Relaxed structures: amorphous SiO2/HfO2 with an oxide layer of 75% Cs and 25% La

Each slab has the added oxide between SiO2 below and HfO2 above. Learned potentials melted, quenched and relaxed it. DFT then relaxed only its middle, for up to 12 steps.

A slab (Cs6Hf24La2O102Si24), relaxed in r2SCAN:
158
Lattice="10.5 0 0 0 10.5 0 0 0 30" pbc="T T F"
O 4.412 6.795 5.169
O 7.144 5.593 5.27
O 6.762 8.245 5.308
O 9.366 8.758 5.317
O 7.743 0.365 5.502
O 1.712 7.989 5.499
O 1.966 5.513 5.705
Si 6.051 6.814 5.684
O 9.973 4.476 5.751
Si 2.872 6.86 5.889
Si 7.913 9.271 5.897
O 7.751 3.126 6.047
Si 8.308 4.665 6.073
Si 0.274 8.526 6.136
O 5.55 1.588 6.178
Si 7.18 1.645 6.378
Si 0.908 4.649 6.61
O 0.64 10.018 6.628
O 3.124 0.401 6.729
O 1.903 3.441 7.133
Si 4.538 0.977 7.296
O 5.881 6.712 7.295
O 10.245 7.582 7.336
O 8.402 5.485 7.471
O 3.268 7.054 7.467
O 7.734 9.245 7.546
Si 1.796 0.036 7.599
O 4.245 4.676 7.671
O 7.498 1.3 7.955
O 0.429 5.288 8.043
Si 3.195 3.532 8.145
Si 4.544 6.226 8.053
Si 9.655 6.299 8.121
O 5.365 10.351 8.146
O 4.045 2.17 8.254
O 1.057 1.199 8.493
Si 6.973 10.341 8.504
O 2.264 9.379 8.644
O 2.611 3.866 9.647
O 4.75 6.418 9.612
O 9.166 6.546 9.578
Si 0.862 0.932 10.091
Cs 8.061 3.377 10.139
O 7.21 10.331 10.071
Si 2.599 9.402 10.273
O 10.373 10.184 10.302
O 2.347 0.517 10.642
O 4.116 9.078 10.732
O 7.496 7.889 10.934
O 0.254 2.11 11.019
Si 2.189 4.511 11.091
Si 4.859 5.807 11.141
Si 8.786 6.955 11.061
O 1.543 8.554 11.094
O 0.715 5.184 11.184
O 5.746 4.524 11.274
Si 7.474 9.45 11.432
O 3.286 5.556 11.576
Si 0.022 9.242 11.689
O 9.953 7.723 11.791
Cs 4.718 1.828 11.925
O 8.74 5.64 12.006
O 5.254 7.072 12.1
O 2.12 3.315 12.242
Si 4.732 8.615 12.2
O 8.822 9.854 12.156
O 6.126 9.551 12.341
Si 0.657 2.625 12.535
Si 10.285 5.286 12.566
O 10.029 3.704 12.935
O 0.718 9.715 13.086
O 3.83 8.851 13.456
O 0.711 1.652 13.78
O 0.344 6.065 13.81
Cs 7.481 7.251 14.302
Si 0.616 0.154 14.442
La 1.901 7.851 14.663
O 9.721 10.241 15.135
O 1.857 10.358 15.387
Cs 4.989 9.882 16.049
O 3.207 7.204 16.317
Cs 4.59 4.484 16.411
Cs 9.873 4.638 16.425
O 0.624 7.896 16.626
Hf 9.431 9.26 16.877
O 7.912 7.953 16.966
O 8.095 0.138 17.407
Hf 2.251 7.474 18.048
O 3.181 9.3 18.302
La 1.937 0.799 18.41
O 0.097 9.751 18.422
O 3.233 2.789 18.506
O 3.25 5.698 18.496
O 0.566 2.819 18.628
O 5.899 2.568 18.673
O 8.379 2.661 18.708
O 8.418 5.849 18.716
O 5.903 5.894 18.663
O 0.752 5.953 18.71
Hf 7.09 7.585 18.818
O 6.034 9.465 18.769
Hf 7.167 0.908 18.974
Hf 1.972 4.263 19.213
Hf 7.254 4.253 19.293
O 8.64 8.037 19.957
O 3.354 7.657 20.128
Hf 4.465 9.398 20.113
O 3.466 0.691 20.159
Hf 4.502 2.457 20.206
Hf 9.811 2.517 20.208
Hf 4.491 5.998 20.234
Hf 9.874 6.105 20.197
O 8.652 0.657 20.269
Hf 9.976 9.55 20.325
O 0.663 0.803 20.639
O 3.37 4.238 20.646
O 5.88 7.663 20.646
O 5.913 0.829 20.686
O 5.882 4.247 20.738
O 0.631 4.302 20.738
O 8.674 4.273 20.658
O 0.552 7.799 20.711
O 9.974 2.52 22.348
O 9.972 6.019 22.348
O 9.972 9.519 22.348
O 4.72 2.521 22.372
O 4.719 6.02 22.371
O 4.719 9.52 22.372
O 2.002 2.513 22.557
O 7.247 2.522 22.556
O 2.001 6.015 22.555
O 7.246 6.02 22.556
O 2.002 9.515 22.558
O 7.244 9.521 22.558
Hf 0.887 0.764 22.836
Hf 0.887 4.264 22.833
Hf 0.886 7.765 22.833
Hf 6.131 0.771 22.853
Hf 6.131 4.27 22.854
Hf 6.131 7.769 22.853
Hf 8.724 2.519 23.936
Hf 8.724 6.018 23.935
Hf 8.723 9.519 23.936
Hf 3.467 2.514 23.955
Hf 3.466 6.014 23.953
Hf 3.467 9.514 23.955
O 4.762 0.768 24.328
O 10.014 0.769 24.303
O 4.762 4.268 24.329
O 10.017 4.266 24.304
O 4.762 7.766 24.328
O 10.016 7.77 24.302
O 2.319 0.764 24.376
O 7.576 0.772 24.371
O 2.319 4.264 24.371
O 7.577 4.271 24.372
O 2.319 7.764 24.371
O 7.577 7.769 24.37

A slab (Cs6Hf24La2O102Si24), relaxed in r2SCAN:
158
Lattice="10.5 0 0 0 10.5 0 0 0 30" pbc="T T F"
O 4.008 6.889 5.189
O 0.987 2.714 5.327
O 1.86 5.415 5.315
O 1.375 8.033 5.372
O 0.278 0.039 5.519
O 5.607 4.732 5.559
O 6.736 7.254 5.573
O 9.162 8.438 5.726
Si 2.464 6.873 5.785
O 5.872 1.86 5.91
Si 0.933 4.253 5.948
Si 5.41 6.345 5.883
Si 0.179 8.973 6.026
O 9.908 4.815 6.054
Si 1.073 1.298 6.178
O 6.916 9.828 6.172
O 2.594 0.757 6.399
Si 6.163 3.413 6.376
O 7.766 3.491 6.395
Si 7.649 8.38 6.364
Si 6.219 0.589 6.907
Si 8.824 4.387 7.194
O 2.664 7.051 7.405
O 1.383 4.031 7.477
O 5.21 6.527 7.481
O 4.829 0.07 7.603
O 0.377 8.959 7.624
O 0.527 1.597 7.708
Si 3.307 0.58 7.854
O 5.564 3.476 7.877
O 8.032 5.595 7.874
O 7.292 1.156 8.019
O 7.77 8.082 7.974
Si 3.836 6.4 8.332
O 9.531 3.603 8.434
O 3.392 2.081 8.477
Si 0.557 3.048 8.456
O 3.46 4.846 8.455
Si 4.21 3.451 8.74
O 2.446 10.055 8.817
Si 8.006 6.82 8.945
Si 0.666 9.835 8.957
O 9.737 0.279 9.273
Si 8.154 0.725 9.333
O 4.111 7.12 9.741
O 9.36 6.95 9.837
O 1.038 2.897 9.936
O 6.763 6.687 9.989
O 7.454 9.905 9.995
O 4.939 3.171 10.207
O 7.638 1.993 10.308
O 0.627 8.901 10.278
Si 5.406 7.176 10.714
Si 6.125 2.309 10.941
Si 10.274 7.7 10.98
O 5.542 0.782 11.195
O 5.536 8.674 11.317
Si 6.51 9.965 11.294
O 0.904 6.711 11.594
Cs 2.56 1.381 11.69
O 5.145 6.209 11.974
O 2.772 4.738 12.062
O 9.277 8.212 12.157
Cs 9.698 2.793 12.289
O 6.371 3.087 12.315
O 7.394 10.03 12.637
Si 1.601 5.772 12.741
Si 4.007 5.481 12.868
Si 8.853 9.436 13.237
O 10.004 0.007 13.35
O 2.925 6.575 13.525
O 0.569 5.119 13.717
Si 5.634 3.061 13.829
O 4.843 4.569 13.9
O 4.523 1.95 13.985
Cs 8.111 5.785 14.132
Cs 4.846 9.711 14.44
O 8.421 8.732 14.643
O 6.93 3.081 14.777
Cs 0.962 9.087 15.449
Cs 2.402 3.747 15.822
La 8.077 2.382 16.635
La 7.618 9.054 16.848
O 10.072 3.59 16.94
O 6.026 0.252 17.061
O 9.454 0.152 17.193
O 6.009 7.458 17.248
O 6.482 3.632 17.683
O 1.104 1.847 18.71
O 3.837 1.996 18.7
O 1.346 5.579 18.676
O 3.796 8.966 18.708
Hf 5.007 0.225 18.756
Hf 0.016 3.747 18.814
O 8.976 8.463 18.768
O 1.007 8.942 18.797
O 9.066 2.136 18.926
O 4.286 5.419 18.937
O 9.263 5.499 18.893
Hf 10.344 0.284 18.952
Hf 5.158 7.37 18.971
Hf 5.238 3.51 19.117
Hf 0.114 7.13 19.257
O 6.312 9.285 19.42
O 6.216 1.558 19.673
O 6.77 6.93 20.172
Hf 2.504 1.921 20.331
Hf 2.711 5.423 20.336
O 1.514 3.723 20.388
Hf 8.041 5.406 20.449
Hf 7.908 8.729 20.405
Hf 2.531 9.017 20.376
Hf 7.895 2.13 20.484
O 6.739 3.9 20.453
O 8.913 0.136 20.641
O 1.35 0.203 20.616
O 1.478 7.179 20.69
O 3.925 0.178 20.773
O 3.97 7.269 20.829
O 3.962 3.647 20.885
O 9.283 3.721 20.888
O 9.285 7.162 20.921
O 2.819 1.935 22.526
O 8.069 1.938 22.515
O 2.819 5.434 22.526
O 8.073 5.44 22.512
O 2.815 8.942 22.527
O 8.069 8.949 22.512
O 0.101 1.939 22.718
O 5.347 1.936 22.72
O 0.101 5.437 22.714
O 5.347 5.439 22.712
O 0.098 8.941 22.719
O 5.345 8.939 22.713
Hf 4.23 0.188 23.009
Hf 9.485 0.191 23
Hf 4.234 3.687 23.006
Hf 9.486 3.687 22.997
Hf 4.233 7.188 23.007
Hf 9.488 7.188 22.995
Hf 1.571 1.936 24.112
Hf 6.824 1.937 24.103
Hf 1.57 5.434 24.11
Hf 6.823 5.439 24.097
Hf 1.569 8.938 24.113
Hf 6.822 8.939 24.098
O 0.423 0.189 24.533
O 2.866 0.187 24.488
O 5.677 0.186 24.531
O 8.118 0.191 24.475
O 0.423 3.688 24.533
O 2.867 3.684 24.482
O 5.678 3.692 24.528
O 8.118 3.69 24.468
O 0.425 7.186 24.528
O 2.868 7.187 24.483
O 5.679 7.19 24.526
O 8.12 7.191 24.465

A slab (Cs6Hf24La2O102Si24), relaxed in r2SCAN:
158
Lattice="10.5 0 0 0 10.5 0 0 0 30" pbc="T T F"
O 7.545 0.778 5.188
O 10.329 0.141 5.304
O 1.851 8.677 5.416
O 4.796 1.503 5.532
O 2.401 5.958 5.634
O 2.276 0.732 5.682
O 6.737 3.185 5.7
Si 8.825 0.057 5.916
Si 6.364 1.635 5.945
O 4.416 7.71 5.917
O 8.548 8.969 5.911
Si 1.202 10.078 6.009
O 6.147 5.694 6.112
Si 2.773 7.508 6.069
O 2.776 3.269 6.192
Si 3.366 1.736 6.299
O 0.393 4.509 6.648
Si 2.027 4.667 6.602
Si 6.69 4.343 6.812
O 9.346 6.672 6.852
Si 5.548 6.995 6.873
Si 8.456 7.984 7.177
O 8.913 0.657 7.448
O 8.212 4.478 7.355
O 6.854 7.806 7.385
O 6.475 1.238 7.527
Si 9.656 5.201 7.463
O 0.888 9.844 7.6
O 2.497 7.604 7.669
O 3.584 1.217 7.814
O 5.593 3.934 7.955
O 2.55 5.073 8.09
O 4.798 6.534 8.233
Si 7.773 1.135 8.511
O 9.142 8.653 8.482
Si 3.217 6.475 8.58
Si 0.05 9.358 8.902
O 10.115 5.268 9.011
Si 3.752 1.145 9.429
O 8.14 2.513 9.366
Si 5.297 3.612 9.536
O 0.816 8.144 9.553
O 7.702 0.11 9.777
O 5.132 2.001 9.76
O 10.318 0.053 9.908
O 2.526 2.013 10.026
O 2.889 6.763 10.136
O 3.936 4.228 10.189
O 3.706 10.207 10.159
O 6.55 4.271 10.343
Si 10.482 5.038 10.557
O 1.239 4.069 10.723
Cs 6.48 7.596 10.734
Si 8.99 0.012 10.829
Si 7.863 3.379 10.755
Si 1.579 7.522 10.792
Si 2.676 3.376 10.86
O 9.121 4.36 11.158
O 0.498 6.39 11.345
O 8.777 9.168 11.672
O 9.322 1.26 11.79
O 2.051 8.7 11.762
Si 3.429 9.675 11.756
O 7.346 2.671 12.133
O 4.605 8.818 12.309
O 2.995 3.148 12.42
O 3.055 0.505 12.633
Si 8.303 1.647 13.023
Si 8.36 9.178 13.311
O 7.605 0.217 13.423
Si 3.018 1.881 13.523
O 7.369 8.003 13.641
Cs 5.183 5.495 13.862
O 9.723 9.246 14.154
O 9.035 2.308 14.255
Cs 0.425 4.667 14.292
O 1.685 1.948 14.435
O 4.245 2.114 14.527
Cs 5.125 9.532 15.042
La 10.39 0.536 15.402
Cs 6.859 2.481 16.257
Cs 8.462 7.393 16.283
La 3.026 2.394 16.649
O 5.372 5.237 16.635
O 8.726 0.048 16.88
O 1.711 4.418 16.877
O 1.537 0.534 17.091
O 4.69 0.912 17.49
Hf 5.195 5.299 18.498
O 3.297 6.397 18.526
O 10.409 8.915 18.632
O 6.8 9.015 18.634
O 3.641 3.777 18.65
Hf 1.643 5.156 18.674
O 10.29 6.223 18.653
O 7.155 6.347 18.674
O 10.264 3.72 18.772
O 6.898 3.863 18.807
Hf 8.618 10.146 18.78
O 3.368 9.332 18.89
Hf 1.466 10.252 18.937
Hf 5.254 10.375 19.039
O 7.198 1.007 19.282
Hf 8.658 5.074 19.271
O 10.081 0.825 19.552
O 1.976 1.532 19.775
O 5.135 6.643 20.229
Hf 3.379 7.714 20.197
O 4.942 1.399 20.334
Hf 0.097 2.565 20.287
Hf 6.713 2.616 20.338
Hf 10.412 7.649 20.279
Hf 6.886 7.691 20.263
Hf 3.47 2.767 20.357
O 1.646 6.616 20.402
O 1.687 3.909 20.691
O 8.685 6.431 20.712
O 8.62 9.026 20.669
O 8.645 3.547 20.762
O 5.163 3.91 20.821
O 1.54 9.133 20.756
O 5.214 9.095 20.778
O 3.398 2.665 22.426
O 6.9 2.667 22.424
O 10.397 2.665 22.428
O 3.399 7.915 22.421
O 6.909 7.917 22.421
O 10.39 7.916 22.421
O 3.396 5.19 22.618
O 6.897 5.192 22.613
O 10.395 5.191 22.617
O 3.398 10.44 22.617
O 6.9 10.443 22.612
O 10.397 10.443 22.615
Hf 1.644 4.075 22.911
Hf 5.148 4.076 22.908
Hf 8.645 4.074 22.908
Hf 1.645 9.329 22.904
Hf 5.151 9.328 22.902
Hf 8.648 9.324 22.906
Hf 3.398 1.412 24.008
Hf 6.9 1.41 24.006
Hf 10.397 1.409 24.01
Hf 3.397 6.662 24.004
Hf 6.899 6.662 24.004
Hf 10.394 6.663 24.005
O 1.647 0.263 24.432
O 5.149 0.263 24.431
O 8.648 0.259 24.433
O 1.647 2.705 24.384
O 5.149 2.704 24.379
O 8.643 2.702 24.382
O 1.646 5.516 24.433
O 5.148 5.514 24.431
O 8.645 5.511 24.433
O 1.643 7.955 24.372
O 5.15 7.955 24.372
O 8.648 7.954 24.384

A slab (Cs6Hf24La2O102Si24), relaxed in r2SCAN:
158
Lattice="10.5 0 0 0 10.5 0 0 0 30" pbc="T T F"
O 3.939 5.173 5.144
O 6.318 6.711 5.121
O 8.316 8.392 5.3
O 9.181 1.003 5.441
O 1.421 1.264 5.375
O 1.202 4.577 5.439
O 3.978 0.631 5.576
O 8.992 4.563 5.638
O 10.44 6.802 5.647
O 5.67 9.144 5.608
O 0.269 9.429 5.576
O 6.534 1.057 5.8
Si 5.37 5.598 5.813
Si 6.825 8.054 5.882
Si 0.126 0.5 5.959
O 6.305 4.277 5.969
Si 2.709 4.539 6.032
Si 9.786 8.22 6.006
Si 10.389 5.257 6.12
Si 2.78 1.459 6.244
Si 5.329 0.082 6.25
O 3.137 3.019 6.329
Si 7.97 1.132 6.523
Si 7.769 4.099 6.628
O 8.038 2.604 7.158
O 4.993 6.322 7.213
O 2.613 5.385 7.416
O 7.034 8.044 7.511
O 0.086 0.824 7.571
O 9.595 8.329 7.621
O 8.042 10.459 7.635
O 2.591 0.856 7.745
O 10.423 5.112 7.755
O 5.168 0.045 7.873
O 7.86 4.992 7.977
Si 8.206 8.943 8.2
Si 3.793 6.082 8.257
Si 1.27 0.757 8.672
Si 9.235 4.966 8.847
O 3.319 7.441 8.991
O 4.41 5.074 9.353
Si 5.159 0.243 9.469
O 1.336 9.907 9.556
O 0.876 1.895 9.724
O 9.589 3.678 9.745
O 8.259 8.895 9.782
O 6.707 0.51 9.86
O 4.424 1.596 10.049
O 9.112 6.138 9.956
O 4.577 9.403 10.22
Si 3.713 8.033 10.459
Si 10.201 2.525 10.664
Si 5.141 5.383 10.764
O 6.709 5.621 10.752
O 8.841 1.674 11.049
Si 1.23 9.53 11.136
Si 7.396 0.933 11.249
Si 8.211 5.947 11.343
O 4.456 6.811 11.267
O 2.38 8.383 11.336
Si 8.644 8.847 11.35
Si 4.691 2.371 11.482
O 10.261 8.973 11.504
O 4.844 3.991 11.559
O 6.171 1.766 12.01
O 0.612 2.733 12.025
O 8.143 7.47 11.986
O 1.539 0.263 12.118
O 7.831 10.085 12.056
O 3.357 2.102 12.351
O 8.755 4.928 12.386
Si 1.792 1.758 12.729
Cs 1.045 5.752 13.257
Cs 8.371 2.725 14.045
O 1.663 1.873 14.297
Cs 7.505 6.399 15.308
O 2.878 5.661 15.626
Cs 3.339 8.958 15.623
O 10.256 5.177 15.979
O 8.814 8.49 16.057
Hf 1.262 1.665 16.294
O 9.793 2.242 16.272
O 0.577 10.353 16.324
Cs 4.809 3.623 16.589
Hf 1.475 5.583 16.882
O 2.902 0.968 17.167
O 1.295 7.579 17.17
Hf 10.223 8.836 17.228
Hf 9.599 3.824 17.407
O 1.436 3.496 17.453
Cs 7.55 0.643 17.636
O 7.638 4.217 17.575
O 9.607 5.505 18.922
O 4.372 9.432 18.857
O 4.102 5.277 19.037
O 1.627 5.561 19.017
O 9.326 9.138 18.966
O 4.143 2.335 19.134
O 9.279 2.729 19.084
Hf 3.047 0.497 19.168
La 2.832 7.616 19.258
O 1.53 9.673 19.456
Hf 2.577 3.797 19.58
Hf 7.859 4.707 19.581
O 1.563 1.904 19.725
O 6.753 6.348 19.887
O 6.594 0.72 20.328
O 6.365 3.796 20.553
La 6.007 9.079 20.608
Hf 10.356 2.35 20.709
Hf 5.123 5.529 20.71
Hf 0.132 5.814 20.692
Hf 10.385 9.108 20.663
Hf 5.297 2.08 20.782
O 1.224 7.487 20.845
O 1.14 4.035 20.977
O 3.932 0.529 21.146
O 4.276 7.37 21.124
O 9.632 0.484 21.179
O 3.85 3.903 21.246
O 9.106 4.15 21.208
O 9.228 7.449 21.219
O 5.186 2.212 22.858
O 10.436 2.211 22.856
O 5.187 5.717 22.858
O 10.437 5.721 22.854
O 5.187 9.218 22.858
O 10.438 9.218 22.855
O 2.659 2.221 23.052
O 7.909 2.222 23.052
O 2.659 5.721 23.053
O 7.908 5.721 23.05
O 2.659 9.22 23.051
O 7.91 9.219 23.051
Hf 3.775 0.47 23.341
Hf 9.025 0.471 23.339
Hf 3.773 3.971 23.344
Hf 9.022 3.972 23.341
Hf 3.774 7.472 23.341
Hf 9.025 7.471 23.339
Hf 1.189 2.218 24.44
Hf 6.439 2.218 24.442
Hf 1.188 5.72 24.44
Hf 6.439 5.72 24.442
Hf 1.188 9.219 24.44
Hf 6.441 9.219 24.441
O 5.146 0.471 24.814
O 10.395 0.47 24.812
O 5.146 3.97 24.816
O 10.396 3.972 24.81
O 5.146 7.474 24.814
O 10.395 7.472 24.812
O 2.336 0.47 24.865
O 7.587 0.469 24.864
O 2.336 3.97 24.868
O 7.587 3.971 24.868
O 2.336 7.469 24.866
O 7.588 7.468 24.866

A slab (Cs6Hf24La2O102Si24), relaxed in r2SCAN:
158
Lattice="10.5 0 0 0 10.5 0 0 0 30" pbc="T T F"
O 1.486 5.811 5.008
O 1.448 0.438 5.302
O 2.027 2.975 5.264
O 0.643 8.482 5.364
O 9.312 0.175 5.683
O 3.98 1.221 5.679
Si 1.259 4.335 5.721
O 6.756 0.891 5.845
O 10.128 4.132 5.761
Si 1.515 7.2 5.917
O 5.111 9.277 5.925
Si 0.287 9.986 5.924
Si 2.407 1.551 5.998
O 3.102 7.544 6.131
Si 5.26 0.381 6.25
Si 8.188 0.898 6.657
Si 4.492 8.036 6.809
O 7.865 5.227 6.937
O 8.543 2.497 6.983
Si 9.067 4.085 7.016
O 5.612 6.841 7.004
O 1.867 4.511 7.224
O 0.76 6.857 7.323
O 0.387 9.993 7.547
O 2.063 1.444 7.628
Si 6.961 6.324 7.803
O 5.217 0.581 7.85
O 8.077 10.421 8.002
Si 0.943 5.465 8.144
O 7.754 7.709 8.236
O 10.018 4.666 8.267
O 4.125 8.691 8.266
Si 0.948 0.635 8.548
Cs 4.197 3.485 8.725
O 10.375 1.739 9.023
Si 7.753 9.165 9.004
Si 4.861 9.972 8.959
O 6.65 5.395 9.148
O 1.693 5.819 9.486
O 8.093 3.104 9.646
O 6.241 9.388 9.562
O 1.544 10.28 9.772
O 4.118 0.398 10.038
Si 9.423 2.306 10.237
O 8.818 9.158 10.186
Si 7.246 4.35 10.314
O 10.256 3.459 11.016
Si 1.654 6.325 11.041
O 5.969 3.717 11.072
O 2.006 7.922 11.113
O 9.01 1.079 11.166
Si 1.601 9.524 11.233
O 2.894 2.511 11.306
O 8.248 5.149 11.302
Si 3.696 1.06 11.479
O 0.177 6.034 11.614
Si 9.082 9.977 11.621
O 2.734 5.295 11.674
Si 9.725 4.734 11.895
O 0.179 9.664 11.932
O 2.734 10.374 12.072
O 5.042 1.466 12.264
Si 2.859 3.814 12.388
Si 5.653 3.003 12.596
O 8.17 9.595 12.807
O 4.306 3.82 13.084
O 1.662 3.602 13.394
O 9.691 4.383 13.44
O 6.829 3.098 13.581
Cs 7.365 7.052 13.879
Si 0.472 4.018 14.476
Cs 8.21 1.168 15.01
O 0.762 5.341 15.319
O 0.147 2.776 15.419
O 6.262 7.933 16.37
Cs 4.99 0.086 16.84
Cs 0.45 8.019 16.767
Cs 5.506 4.972 16.852
La 0.621 1.177 17.483
La 0.018 4.514 17.476
Si 7.341 8.041 17.527
O 8.266 6.663 17.644
O 8.173 9.47 17.561
O 2.234 10.065 17.686
O 8.992 2.898 17.787
O 1.917 2.965 17.787
O 6.748 8.086 19.125
O 9.54 0.922 19.415
O 4.099 1.233 19.433
O 6.935 1.183 19.364
O 6.882 4.601 19.394
O 1.494 4.952 19.394
O 4.047 4.716 19.497
O 1.53 8.02 19.463
O 4.039 8.11 19.49
O 1.612 1.162 19.617
Hf 8.102 2.895 19.645
O 9.39 4.779 19.566
Hf 2.758 2.938 19.697
O 9.273 8.144 19.663
Hf 2.702 9.842 19.674
Hf 8.116 9.937 19.689
Hf 8.069 6.371 19.795
Hf 2.774 6.448 20.001
Hf 5.447 1.171 20.948
Hf 5.468 4.6 20.993
Hf 5.402 8.184 20.988
Hf 0.2 1.137 21.082
Hf 0.225 4.728 21.088
O 6.55 6.452 21.142
Hf 0.182 8.155 21.073
O 6.584 9.844 21.063
O 6.569 2.887 21.195
O 1.337 3.015 21.164
O 1.321 9.853 21.221
O 4.06 2.925 21.442
O 9.302 2.856 21.369
O 4.063 9.908 21.417
O 1.37 6.429 21.46
O 4.073 6.42 21.525
O 9.295 6.388 21.508
O 9.287 9.96 21.492
O 10.443 1.169 23.141
O 10.445 4.666 23.145
O 10.447 8.163 23.146
O 5.196 1.159 23.153
O 5.2 4.662 23.151
O 5.2 8.154 23.156
O 2.669 1.154 23.337
O 7.916 1.169 23.345
O 2.67 4.654 23.339
O 7.918 4.671 23.35
O 2.674 8.153 23.344
O 7.918 8.166 23.348
Hf 3.786 2.906 23.63
Hf 9.031 2.918 23.63
Hf 3.788 6.402 23.634
Hf 9.033 6.418 23.634
Hf 3.786 9.905 23.635
Hf 9.031 9.918 23.628
Hf 1.196 1.157 24.725
Hf 6.447 1.164 24.739
Hf 1.197 4.654 24.728
Hf 6.447 4.664 24.741
Hf 1.198 8.155 24.73
Hf 6.449 8.162 24.743
O 5.153 2.914 25.108
O 10.404 2.914 25.101
O 5.15 6.406 25.116
O 10.402 6.412 25.107
O 5.15 9.911 25.114
O 10.4 9.918 25.099
O 2.345 2.903 25.152
O 7.596 2.915 25.161
O 2.342 6.402 25.153
O 7.595 6.418 25.166
O 2.341 9.904 25.152
O 7.593 9.915 25.158

A slab (Cs6Hf24La2O102Si24), relaxed in r2SCAN:
158
Lattice="10.5 0 0 0 10.5 0 0 0 30" pbc="T T F"
O 1.109 0.936 5.143
O 3.78 10.468 5.064
O 6.567 9.819 5.323
O 9.047 0.356 5.354
O 8.426 7.992 5.481
Si 2.573 0.771 5.824
Si 8.095 9.594 5.855
Si 10.237 1.318 5.978
O 10.096 2.97 5.988
O 6.473 6.124 5.98
Si 5.128 10.182 5.988
O 3.135 2.263 6.162
O 8.878 5.301 6.227
Si 7.968 6.648 6.337
O 5.051 3.951 6.507
O 5.435 1.147 6.67
O 4.681 8.892 6.873
Si 4.541 2.48 6.958
Si 9.962 4.317 6.95
Si 5.628 5.337 7.13
O 0.673 5.413 7.23
O 2.347 10.496 7.259
O 10.433 0.871 7.532
O 8.275 9.634 7.468
O 2.32 7.533 7.648
O 4.578 6.407 7.738
O 7.896 7.128 7.906
Si 3.906 7.888 7.887
Si 0.96 6.769 8.123
O 10.276 7.886 8.111
O 6.603 4.826 8.329
Si 1.273 0.52 8.364
O 9.624 3.639 8.397
Si 8.754 8.41 8.42
O 4.354 2.448 8.565
O 1.19 1.957 9.152
O 4.192 8.621 9.305
Si 10.114 2.481 9.437
O 8.877 1.443 9.484
O 1.222 9.876 9.495
O 2.833 4.379 9.648
La 6.901 0.627 9.749
O 1.138 6.357 9.666
O 8.441 8.935 9.886
Si 3.922 3.232 9.985
Si 6.599 4.861 10.011
O 5.32 3.937 10.436
Si 2.283 5.62 10.541
O 6.518 6.383 10.53
O 7.89 4.225 10.76
O 3.578 6.57 10.77
O 10.227 3.161 10.878
Si 3.967 8.126 10.857
O 3.34 2.262 11.107
Si 1.327 9.726 11.129
O 2.703 8.931 11.47
Si 8.897 8.999 11.495
O 5.363 8.363 11.64
O 0.007 8.859 11.594
O 6.304 1.248 11.662
O 1.35 0.651 11.831
Si 9.002 3.642 11.824
O 8.444 10.482 11.873
O 1.698 5.303 11.965
Si 6.491 7.148 12.012
O 7.991 7.877 12.18
Si 2.425 1.766 12.443
O 8.34 2.48 12.72
Si 7.5 1.066 12.772
O 9.779 4.636 12.846
O 1.455 2.977 12.979
Si 0.911 4.508 13.162
O 6.129 6.313 13.265
O 3.332 1.233 13.586
O 7.226 0.518 14.195
Cs 4.331 4.245 14.159
O 1.315 5.135 14.542
Cs 4.69 9.544 14.812
Cs 7.999 5.922 15.891
Cs 9.481 9.793 15.856
Cs 1.951 1.907 16.279
Cs 6.683 2.328 16.394
La 1.294 5.693 16.881
O 4.417 0.707 17.049
O 3.716 4.106 17.071
O 10.138 4.213 17.134
O 10.196 7.427 17.091
O 8.345 2.248 18.816
O 8.454 5.851 18.806
O 3.092 6.148 18.785
O 8.475 9.486 18.791
Hf 4.527 0.389 18.906
Hf 4.413 4.317 18.854
O 5.683 5.952 18.852
O 3.22 9.19 18.859
O 5.757 9.201 18.887
O 0.448 9.529 18.933
O 0.424 2.264 18.963
O 5.419 2.459 18.972
Hf 9.638 4.086 19.087
O 0.461 5.823 19.072
Hf 9.698 7.64 19.059
Hf 9.586 0.634 19.424
Hf 4.407 7.628 19.407
O 2.88 0.856 20.069
O 2.878 3.993 20.148
Hf 6.911 2.404 20.417
Hf 7.099 5.839 20.398
Hf 1.824 9.401 20.371
Hf 7.104 9.357 20.429
Hf 1.677 2.398 20.507
Hf 1.847 5.908 20.477
O 8.158 4.073 20.58
O 8.209 7.631 20.565
O 5.691 0.574 20.814
O 8.202 0.624 20.818
O 0.481 7.671 20.788
O 0.416 4.11 20.903
O 5.668 4.192 20.882
O 2.994 7.634 20.853
O 5.713 7.611 20.946
O 0.463 0.609 20.969
O 1.593 2.376 22.56
O 6.846 2.377 22.565
O 1.596 5.872 22.558
O 6.845 5.878 22.566
O 1.595 9.373 22.559
O 6.848 9.373 22.564
O 4.32 2.379 22.762
O 9.566 2.377 22.753
O 4.318 5.88 22.76
O 9.568 5.88 22.753
O 4.318 9.381 22.762
O 9.57 9.377 22.754
Hf 0.183 0.629 23.041
Hf 0.182 4.128 23.039
Hf 0.184 7.628 23.04
Hf 5.434 0.629 23.053
Hf 5.434 4.131 23.05
Hf 5.432 7.631 23.052
Hf 2.847 2.378 24.146
Hf 8.1 2.376 24.147
Hf 2.846 5.876 24.146
Hf 8.101 5.878 24.147
Hf 2.845 9.377 24.147
Hf 8.102 9.375 24.147
O 1.554 0.628 24.515
O 6.808 0.627 24.522
O 1.553 4.129 24.514
O 6.806 4.131 24.523
O 1.552 7.628 24.515
O 6.806 7.633 24.522
O 3.993 0.629 24.577
O 9.249 0.627 24.569
O 3.994 4.128 24.574
O 9.247 4.128 24.566
O 3.992 7.628 24.575
O 9.249 7.626 24.57
